Relaxed surfaces of ZnGeGa2P4 (I-42m)

Miller indices refer to the conventional cell with roughly a = 5.5 Å, c = 10.8 Å. A slab's termination, or an adsorbate's site, needn't be the most stable one. Unless it was free, the lattice is the bulk crystal's, which may come from another functional.

A (102) slab with H added as an adsorbate (8 Ga, 4 Ge, 1 H, 16 P and 4 Zn atoms, net moment 1 μB), relaxed in r2SCAN with the first 16 atoms held:
33
Lattice="5.4503 0 0 0 15.3536 0 0 0 19.7287" pbc="T T F"
P 4.026 1.947 5.48
P 4.131 5.786 5.486
P 4.129 9.537 5.567
P 4.029 13.398 5.563
Zn 5.204 0.033 6.097
Ga 5.182 3.788 6.155
Ge 5.198 7.614 6.204
Ga 5.216 11.531 6.197
Ga 2.923 1.881 7.548
Ga 2.79 9.594 7.539
Zn 2.842 5.725 7.55
Ge 2.879 13.454 7.565
P 1.499 15.333 7.649
P 1.485 3.801 7.691
P 1.46 7.651 7.712
P 1.507 11.539 7.709
P 4.222 5.717 9.532
P 4.149 9.548 9.519
P 4.214 13.447 9.53
P 4.22 1.903 9.584
Zn 0.044 11.47 9.603
Ga 0.202 0.013 9.667
Ge 0.138 3.798 9.661
Ga 0.103 7.663 9.699
Zn 2.474 1.878 11.133
Ga 2.48 5.696 11.06
Ga 2.512 13.587 11.091
Ge 2.858 9.436 11.439
P 1.598 11.43 11.413
P 1.281 3.828 11.666
P 1.382 7.657 11.695
P 1.272 15.33 11.781
H 0.896 11.423 12.64

A (102) slab with H added as an adsorbate (8 Ga, 4 Ge, 1 H, 16 P and 4 Zn atoms, net moment 1 μB), relaxed in r2SCAN with the first 16 atoms held:
33
Lattice="5.4503 0 0 0 15.3536 0 0 0 19.7287" pbc="T T F"
P 4.026 1.947 5.48
P 4.131 5.786 5.486
P 4.129 9.537 5.567
P 4.029 13.398 5.563
Zn 5.204 0.033 6.097
Ga 5.182 3.788 6.155
Ge 5.198 7.614 6.204
Ga 5.216 11.531 6.197
Ga 2.923 1.881 7.548
Ga 2.79 9.594 7.539
Zn 2.842 5.725 7.55
Ge 2.879 13.454 7.565
P 1.499 15.333 7.649
P 1.485 3.801 7.691
P 1.46 7.651 7.712
P 1.507 11.539 7.709
P 4.214 5.725 9.535
P 4.147 9.577 9.516
P 4.209 13.38 9.538
P 4.236 1.924 9.573
Ge 0.147 3.831 9.65
Ga 0.113 15.329 9.579
Ga 0.085 7.69 9.707
Zn 0.157 11.433 9.697
Zn 2.531 2.062 11.118
Ga 2.47 5.76 11.066
Ga 2.487 13.179 11.084
Ge 2.772 9.553 11.41
P 1.561 15.29 11.469
P 1.255 3.88 11.691
P 1.379 7.697 11.68
P 1.352 11.365 11.781
H 0.642 15.205 12.539

A (102) slab with H added as an adsorbate (8 Ga, 4 Ge, 1 H, 16 P and 4 Zn atoms, net moment 1 μB), relaxed in r2SCAN with the first 16 atoms held:
33
Lattice="5.4503 0 0 0 15.3536 0 0 0 19.7287" pbc="T T F"
P 4.026 1.947 5.48
P 4.131 5.786 5.486
P 4.129 9.537 5.567
P 4.029 13.398 5.563
Zn 5.204 0.033 6.097
Ga 5.182 3.788 6.155
Ge 5.198 7.614 6.204
Ga 5.216 11.531 6.197
Ga 2.923 1.881 7.548
Ga 2.79 9.594 7.539
Zn 2.842 5.725 7.55
Ge 2.879 13.454 7.565
P 1.499 15.333 7.649
P 1.485 3.801 7.691
P 1.46 7.651 7.712
P 1.507 11.539 7.709
P 4.225 5.728 9.529
P 4.145 9.574 9.502
P 4.22 13.378 9.529
P 4.244 1.913 9.568
Ga 0.134 15.32 9.615
Ge 0.15 3.829 9.652
Ga 0.09 7.692 9.712
Zn 0.159 11.429 9.709
Zn 2.534 2.055 11.12
Ga 2.485 5.76 11.057
Ga 2.487 13.18 11.08
Ge 2.787 9.545 11.396
P 1.597 15.285 11.45
P 1.269 3.885 11.685
P 1.39 7.695 11.668
P 1.365 11.354 11.766
H 3.783 9.473 12.562

A (102) slab with H added as an adsorbate (8 Ga, 4 Ge, 1 H, 16 P and 4 Zn atoms, net moment 1 μB), relaxed in r2SCAN with the first 16 atoms held:
33
Lattice="5.4503 0 0 0 15.3536 0 0 0 19.7287" pbc="T T F"
P 4.026 1.947 5.48
P 4.131 5.786 5.486
P 4.129 9.537 5.567
P 4.029 13.398 5.563
Zn 5.204 0.033 6.097
Ga 5.182 3.788 6.155
Ge 5.198 7.614 6.204
Ga 5.216 11.531 6.197
Ga 2.923 1.881 7.548
Ga 2.79 9.594 7.539
Zn 2.842 5.725 7.55
Ge 2.879 13.454 7.565
P 1.499 15.333 7.649
P 1.485 3.801 7.691
P 1.46 7.651 7.712
P 1.507 11.539 7.709
P 4.164 5.719 9.546
P 4.179 9.559 9.524
P 4.206 13.423 9.535
P 4.245 1.908 9.574
Ge 0.115 3.852 9.62
Ga 0.091 7.613 9.698
Zn 0.104 11.487 9.676
Ga 0.2 15.333 9.678
Ge 2.455 9.592 11.033
Zn 2.514 1.682 11.132
Ga 2.449 13.388 11.065
P 1.599 3.832 11.388
Ga 2.87 5.853 11.55
P 1.382 7.706 11.674
P 1.389 11.429 11.74
P 1.281 15.219 11.766
H 3.747 5.742 12.824

A (102) slab (8 Ga, 4 Ge, 16 P and 4 Zn atoms), relaxed in r2SCAN with the first 16 atoms held:
32
Lattice="5.4503 0 0 0 15.3536 0 0 0 19.7287" pbc="T T F"
P 4.026 1.947 5.48
P 4.131 5.786 5.486
P 4.129 9.537 5.567
P 4.029 13.398 5.563
Zn 5.204 0.033 6.097
Ga 5.182 3.788 6.155
Ge 5.198 7.614 6.204
Ga 5.216 11.531 6.197
Ga 2.923 1.881 7.548
Ga 2.79 9.594 7.539
Zn 2.842 5.725 7.55
Ge 2.879 13.454 7.565
P 1.499 15.333 7.649
P 1.485 3.801 7.691
P 1.46 7.651 7.712
P 1.507 11.539 7.709
P 4.232 5.689 9.521
P 4.188 9.576 9.518
P 4.209 13.425 9.539
P 4.223 1.894 9.58
Ge 0.154 3.773 9.664
Ga 0.066 7.631 9.694
Zn 0.118 11.505 9.675
Ga 0.197 15.346 9.683
Ga 2.492 5.693 11.035
Ge 2.474 9.616 11.027
Zn 2.478 1.841 11.135
Ga 2.456 13.435 11.078
P 1.302 3.828 11.668
P 1.411 7.69 11.664
P 1.401 11.44 11.746
P 1.301 15.279 11.751
